Relaxed crystal structures

Y4GeTe4 (C2/m), relaxed in r2SCAN+rVV10:
{"group": "C2/m", "cell": {"a": 14.341, "b": 4.294, "c": 10.539, "beta": 120.03}, "sites": [["Y", "4i", 0.1922, 0, 0.2915], ["Y", "4i", 0.4104, 0, 0.0943], ["Ge", "2a", 0, 0, 0], ["Te", "4i", 0.1945, 0, 0.798], ["Te", "4i", 0.3986, 0, 0.5952]]}

Y4GeTe4 (C2/m), relaxed in r2SCANh:
{"group": "C2/m", "cell": {"a": 14.42, "b": 4.315, "c": 10.607, "beta": 120.19}, "sites": [["Y", "4i", 0.1928, 0, 0.2905], ["Y", "4i", 0.4113, 0, 0.0946], ["Ge", "2a", 0, 0, 0], ["Te", "4i", 0.1955, 0, 0.8002], ["Te", "4i", 0.3967, 0, 0.5973]]}
